Relaxed structures from a DFT study of these cases:
- a Ga vacancy near the interface of amorphous SiO2 on amorphous InGaZnO4
- a Ga vacancy with added H near the interface of amorphous SiO2 on amorphous InGaZnO4

They can include metastable forms and reference structures, such as a clean host or a free molecule. Learned potentials proposed many of the starting structures, and made any amorphous part.

A periodic cell (Ga19HIn20O150Si35Zn20, charge +4), relaxed in HSE06:
245
Lattice="11 0 0 0 11 0 0 0 26.3236" pbc="T T T"
Si 9.332 10.069 0.079
O 7.634 9.967 0.186
O 4.642 10.293 0.286
O 6.731 1.89 0.402
O 9.8 0.514 0.486
Zn 8.899 2.122 0.468
Zn 0.475 5.784 0.543
O 4.667 3.754 0.573
O 1.599 7.448 0.551
Ga 6.277 0.151 0.706
O 2.084 2.488 0.709
O 1.978 10.371 0.809
In 5.457 5.795 0.917
O 9.582 5.986 1.045
O 6.754 7.422 1.123
O 10.029 9.011 1.131
Ga 0.916 8.782 1.842
Zn 3.052 3.868 1.871
In 8.709 7.571 1.927
In 1.812 1.002 2.14
O 9.228 3.113 2.126
O 1.101 4.748 2.222
Zn 4.513 9.5 2.5
O 6.065 10.9 2.504
O 4.386 5.454 2.693
Ga 10.76 3.635 2.914
O 2.622 8.51 2.853
O 10.93 7.536 3.122
O 0.68 10.34 3.149
Zn 7.921 2.401 3.252
O 3.213 2.596 3.347
O 6.118 2.919 3.289
O 3.434 10.994 3.28
O 0.627 2.125 3.588
Zn 3.674 7.057 3.654
O 8.188 8.574 3.722
Ga 5.6 4.58 3.825
Zn 0.847 5.972 3.811
In 4.976 1.295 3.883
Zn 7.352 10.316 3.862
O 7.073 5.681 3.976
O 5.115 8.35 4.1
Ga 2.206 9.895 4.148
O 8.547 0.849 4.249
O 10.339 4.568 4.545
In 10.613 0.593 4.691
Zn 6.789 7.476 4.725
O 2.436 6.195 4.934
In 9.976 8.162 4.851
Ga 2.372 2.237 4.957
O 6.09 0.043 5.293
O 1.73 0.552 5.44
In 8.429 5.002 5.416
O 4.836 4.708 5.513
O 4.12 1.955 5.749
O 2.693 9.064 5.709
Zn 4.989 9.374 5.831
O 10.646 9.817 5.802
O 7.289 3.296 5.858
O 8.663 6.987 6.01
O 1.812 3.557 6.222
Ga 3.133 4.945 6.212
O 0.249 7.004 6.213
In 7.821 1.269 6.306
O 10.023 1.876 6.336
Zn 10.818 3.655 6.312
Ga 1.976 7.533 6.439
O 6.185 7.961 6.739
Ga 5.662 3.624 6.809
Ga 4.464 0.948 7.24
In 1.962 10.477 7.256
O 8.144 10.455 7.306
O 3.197 6.434 7.389
O 9.351 4.802 7.475
Ga 10.034 6.635 7.578
Zn 10.001 9.875 7.629
O 4.343 10.159 7.578
O 5.952 1.899 7.679
Ga 7.511 8.776 7.724
O 3.883 3.902 7.805
Zn 5.252 6.675 7.892
O 6.383 4.923 8.074
O 1.664 8.584 8.195
O 2.86 1.195 8.251
Zn 10.299 1.644 8.289
Ga 2.348 2.963 8.345
O 9.21 8.143 8.391
O 8.36 2.156 8.523
O 0.311 10.996 8.487
Ga 8.002 4.064 8.742
O 0.539 3.178 8.758
O 0.359 6.086 8.9
In 2.331 6.899 9.336
Ga 6.761 1.547 9.382
O 4.5 7.588 9.508
O 6.909 9.011 9.471
Zn 4.826 4.076 9.611
In 4.881 9.621 9.697
Ga 10.829 4.565 9.795
Zn 1.027 9.533 9.93
O 5.394 0.589 10.116
O 6.572 3.275 10.111
O 3.123 3.009 10.166
O 9.024 4.425 10.302
O 3.641 5.51 10.459
In 8.589 8.888 10.617
In 3.067 1.074 10.709
O 2.894 10.072 10.653
H 9.156 6.252 10.842
O 10.325 9.953 10.774
O 1.64 7.889 11.121
O 6.466 5.897 11.222
O 8.626 1.265 11.259
Ga 4.654 6.83 11.31
O 9.388 7.076 11.307
O 0.706 4.889 11.402
Zn 2.598 4.264 11.504
Ga 10.377 0.608 11.585
O 1.056 1.342 11.723
In 7.724 3.082 11.874
O 4.817 8.585 11.958
O 7.159 6.272 12.255
In 0.279 6.899 12.325
O 7.65 9.326 12.518
In 2.793 9 12.69
O 3.6 1.158 12.762
O 5.76 2.85 12.779
O 7.628 5.376 12.949
Zn 7.98 0.341 12.993
O 4.479 6.036 13.043
Zn 0.493 4.128 13.213
O 9.949 0.013 13.34
O 6.042 0.178 13.292
Si 5.071 1.483 13.419
O 2.467 4.421 13.446
Ga 5.856 9.267 13.384
O 2.118 7.104 13.644
O 10.438 8.398 13.58
O 10.311 5.585 13.684
In 1.713 1.326 13.82
O 8.28 2.289 13.784
Zn 8.579 8.226 13.845
O 1.375 10.186 13.774
Si 3.119 5.868 13.901
O 10.91 2.554 13.98
Si 10.813 9.873 14.116
O 4.179 9.38 14.388
O 6.748 7.976 14.54
Si 9.509 2.548 14.825
In 5.244 3.883 14.767
O 4.779 1.964 14.923
O 6.606 5.3 14.909
Si 9.819 5.491 15.223
O 3.654 5.567 15.446
O 9.225 4.017 15.467
Si 7.048 6.717 15.538
O 8.698 6.671 15.454
O 10.285 9.946 15.638
O 2.046 1.861 15.714
O 9.666 1.481 16.011
Si 4.152 9.711 16.008
O 0.092 5.716 16.148
O 5.467 10.581 16.283
O 2.831 10.492 16.473
O 7.914 10.717 16.612
Si 9.499 10.99 16.617
O 4.619 3.856 16.943
O 4.318 8.361 16.865
Si 2.48 1.008 16.996
O 6.537 6.947 17.02
Si 3.583 5.141 17.056
Si 6.537 0.205 17.302
O 6.345 1.826 17.368
O 2.093 4.81 17.51
Si 0.6 5.471 17.655
O 3.761 1.572 17.83
Si 5.224 7.46 17.848
Si 5.008 2.556 17.926
O 1.317 0.995 18.097
O 4.288 6.157 18.066
O 10.053 10.758 18.092
O 0.67 6.943 18.289
O 10.608 4.511 18.468
O 6.389 10.664 18.81
Si 0.014 0.712 18.983
O 10.129 2.039 19.224
O 5.777 8.157 19.184
O 5.301 3.168 19.372
O 2.611 8.063 19.645
Si 10.36 3.535 19.746
Si 1.156 7.366 19.762
Si 5.831 9.632 19.917
O 4.298 9.932 20.325
O 0.418 0.029 20.369
O 3.122 4.086 20.448
O 0.154 8.414 20.463
O 9.103 4.045 20.638
O 1.279 6.023 20.634
O 0.674 3.497 20.669
Si 4.696 3.889 20.684
O 5.309 5.375 20.884
Si 3.317 8.796 20.912
Si 1.754 4.574 21.133
Si 0.616 9.735 21.3
O 6.658 9.722 21.288
O 4.076 7.648 21.77
O 2.159 9.528 21.757
O 4.966 2.996 21.991
Si 5.032 6.395 22.11
Si 8.817 3.94 22.227
O 7.537 3.014 22.515
O 6.472 6.974 22.504
O 10.773 9.9 22.642
O 1.91 4.679 22.728
O 8.912 8.049 22.818
Si 6.704 10.354 22.803
O 6.034 0.823 22.856
O 8.559 5.404 22.912
Si 6.106 2.417 22.976
O 10.163 3.417 22.952
O 8.281 10.596 23.1
Si 7.907 6.857 23.187
O 4.372 5.519 23.331
Si 9.418 9.497 23.371
Si 2.937 5.005 23.914
O 6.038 9.418 23.928
O 5.78 2.877 24.505
Si 10.569 3.442 24.515
O 0.714 2.333 24.784
O 2.978 3.631 24.794
O 2.413 6.273 24.793
O 7.683 6.883 24.811
O 9.697 9.449 24.959
O 2.855 9.039 25.111
O 2.95 0.865 25.173
O 10.898 4.916 25.155
O 9.126 3.183 25.257
Si 2.21 2.324 25.407
In 6.31 8.372 25.612
In 8.739 5.255 25.669
Si 2.8 7.528 25.738
Si 3.097 10.425 25.94
Si 5.96 3.205 26.07
O 4.363 7.274 26.22
O 6.898 4.532 26.319

A periodic cell (Ga20In20O150Si35Zn20), relaxed in r2SCAN:
245
Lattice="11 0 0 0 11 0 0 0 26.3236" pbc="T T T"
Si 9.317 10.118 0.096
O 7.649 10.06 0.232
O 9.829 0.578 0.396
O 6.782 2.01 0.456
O 4.639 3.811 0.598
Zn 0.437 5.872 0.603
O 1.471 7.62 0.562
Ga 6.31 0.272 0.714
Zn 8.908 2.18 0.658
O 2.059 2.628 0.764
In 5.365 5.899 0.893
O 9.54 6.036 1.078
O 6.726 7.47 1.1
O 2.981 10.649 1.094
O 9.914 9.03 1.172
Zn 2.944 4.021 1.97
In 8.619 7.551 2.074
Ga 0.625 8.745 2.056
In 1.935 1.118 2.24
O 9.108 3.184 2.284
O 1.026 4.909 2.287
O 5.832 10.924 2.441
Zn 4.118 9.653 2.56
O 4.243 5.537 2.654
O 0.638 10.553 2.847
Ga 10.683 3.77 2.961
O 2.26 8.526 3.016
O 5.998 2.969 3.181
O 10.59 7.612 3.271
O 3.183 2.64 3.365
O 0.583 2.272 3.588
Zn 7.844 2.623 3.604
O 3.282 0.012 3.708
Zn 3.464 7.111 3.664
Ga 5.5 4.629 3.751
O 7.988 8.624 3.785
Zn 7.218 10.381 3.789
O 6.971 5.779 3.92
In 4.929 1.336 3.957
Zn 0.595 6.128 4.037
O 4.893 8.417 3.968
O 8.491 0.842 4.24
Ga 1.83 9.928 4.322
O 10.183 4.724 4.559
Zn 6.499 7.545 4.628
In 10.571 0.758 4.67
Ga 2.386 2.344 5.047
O 2.287 6.29 4.969
In 9.695 8.454 5.117
O 6.075 0.027 5.291
O 0.147 9.84 5.334
O 4.739 4.76 5.42
In 8.232 5.123 5.519
O 1.604 0.794 5.605
O 7.298 3.249 5.572
O 4.139 2.048 5.836
O 2.702 9.098 5.776
Zn 4.788 9.439 5.774
O 1.715 3.728 6.098
Zn 10.768 3.752 6.245
Ga 3.061 5.032 6.228
O 8.482 7.089 6.197
In 7.795 1.141 6.348
O 9.941 1.989 6.33
O 0.089 7.145 6.263
Ga 1.862 7.622 6.529
O 5.993 8.001 6.625
O 8.59 9.854 6.633
Ga 5.576 3.602 6.691
In 2.001 10.553 7.293
Ga 4.546 1.084 7.434
O 9.33 4.777 7.417
O 3.114 6.5 7.396
Ga 7.595 8.486 7.428
O 6.115 1.999 7.546
O 4.274 10.277 7.535
O 6.491 5.101 7.587
O 3.879 4.008 7.733
Ga 10.029 6.625 7.713
Zn 5.154 6.622 7.829
Zn 10.47 1.737 8.215
O 1.621 8.624 8.242
Zn 9.662 10.17 8.291
O 8.556 0.963 8.396
O 2.885 1.307 8.351
O 0.386 0.057 8.49
Ga 2.5 3.111 8.512
O 8.957 7.884 8.641
O 0.648 3.238 8.75
Ga 7.822 4.437 8.689
O 0.433 6.095 8.852
O 6.985 9.601 9.188
In 2.358 6.991 9.438
O 4.544 7.639 9.383
Ga 7.206 0.532 9.58
In 4.775 9.65 9.574
O 5.353 0.71 9.797
O 7.022 3.237 9.828
Ga 10.851 4.592 9.761
O 9.027 4.973 10.011
Zn 0.885 9.508 9.96
Zn 5.224 2.736 10.206
O 3.276 2.984 10.302
O 9.999 9.992 10.386
O 3.507 5.741 10.635
In 8.295 8.621 10.639
O 2.886 10.01 10.562
O 6.731 6.697 10.733
In 2.786 1.015 10.756
O 8.068 0.648 11.214
O 9.922 2.535 11.193
Ga 4.945 6.751 11.209
O 1.391 7.992 11.163
O 0.742 4.849 11.34
Ga 10.181 0.632 11.435
Ga 8.091 5.737 11.461
Zn 2.689 4.326 11.586
O 1.011 1.073 11.786
In 7.908 2.702 11.755
O 9.255 7.102 11.815
O 4.736 8.467 11.987
O 5.742 2.421 12.116
In 0.335 6.727 12.471
O 7.524 9.162 12.544
Zn 10.915 3.592 12.58
O 7.591 4.535 12.696
In 2.75 8.875 12.692
O 3.55 1.067 12.795
O 4.668 5.707 13.092
O 9.911 10.762 13.135
Zn 7.882 0.045 13.159
Si 5.085 1.422 13.28
O 5.902 0.007 13.368
Ga 5.779 9.07 13.447
O 2.525 4.207 13.466
O 2.277 6.891 13.463
O 10.355 5.265 13.611
Zn 8.608 7.897 13.63
O 8.27 1.901 13.841
O 10.535 8.23 13.794
O 1.39 10.123 13.816
In 1.714 1.31 13.877
In 5.91 4.15 13.942
Si 3.207 5.619 13.913
O 10.894 2.418 14.078
Si 10.814 9.782 14.086
O 6.744 7.82 14.534
O 4.102 9.16 14.464
O 5.161 2.362 14.571
Si 9.452 2.376 14.855
Si 9.803 5.272 15.126
O 8.715 6.497 15.311
O 9.076 3.862 15.394
O 6.372 5.265 15.532
O 3.497 5.672 15.508
Si 7.083 6.663 15.645
O 10.31 10.023 15.612
O 2.199 1.735 15.772
Si 4.126 9.598 16.044
O 0.034 5.5 16.131
O 9.663 1.481 16.178
O 5.367 10.625 16.166
O 7.871 10.67 16.515
O 2.78 10.31 16.578
Si 9.458 10.949 16.626
O 4.411 3.683 16.991
Si 3.641 5.09 17.012
O 4.445 8.362 17.015
Si 2.498 0.856 17.064
O 6.829 7.23 17.138
Si 6.479 0.161 17.193
O 6.308 1.765 17.366
O 2.14 4.916 17.628
Si 0.601 5.421 17.629
O 3.78 1.356 17.939
Si 4.942 2.478 17.906
Si 5.397 7.399 17.89
O 4.527 6.042 17.994
O 1.267 0.898 18.113
O 9.952 10.702 18.137
O 0.544 6.931 18.23
O 10.647 4.467 18.529
O 6.361 10.506 18.667
Si 10.954 0.652 18.993
O 10.125 2.008 19.297
O 5.795 8.028 19.339
O 5.274 3.036 19.4
O 2.577 8.055 19.544
Si 1.124 7.34 19.671
Si 10.363 3.512 19.802
Si 5.855 9.576 19.87
O 4.322 9.893 20.301
O 0.35 10.976 20.398
O 3.093 3.988 20.503
O 1.306 5.997 20.538
O 0.142 8.361 20.453
Si 4.675 3.787 20.684
O 9.097 4.031 20.698
O 0.639 3.492 20.788
Si 3.317 8.748 20.816
O 5.28 5.279 20.889
Si 1.752 4.582 21.146
O 6.737 9.831 21.189
Si 0.618 9.673 21.296
O 4.037 7.582 21.689
O 2.179 9.486 21.692
O 4.944 2.938 22.034
Si 5.03 6.365 22.06
Si 8.797 3.968 22.29
O 6.492 6.944 22.366
O 7.511 3.045 22.587
O 1.909 4.833 22.734
O 10.854 9.803 22.695
Si 6.801 10.362 22.734
O 8.914 8.059 22.81
O 6.085 0.803 22.932
Si 6.09 2.407 23.037
O 8.541 5.437 22.971
O 8.383 10.643 23.02
O 10.123 3.449 23.052
Si 7.857 6.907 23.185
O 4.387 5.594 23.367
Si 9.448 9.491 23.381
O 6.237 9.256 23.739
Si 2.907 5.191 23.941
O 5.731 2.872 24.556
Si 10.556 3.523 24.611
O 0.734 2.439 24.827
O 2.4 6.514 24.758
O 7.599 6.954 24.798
O 2.925 3.849 24.871
O 9.664 9.45 24.98
O 2.986 1.062 25.165
O 10.903 5.027 25.178
O 2.791 9.274 25.193
O 9.153 3.257 25.417
Si 2.221 2.494 25.47
In 6.287 8.541 25.635
In 8.694 5.356 25.684
Si 2.71 7.74 25.792
O 5.056 10.469 25.933
Si 3.417 10.64 25.863
Si 5.947 3.277 26.111
O 6.835 4.646 26.272
O 4.258 7.473 26.319
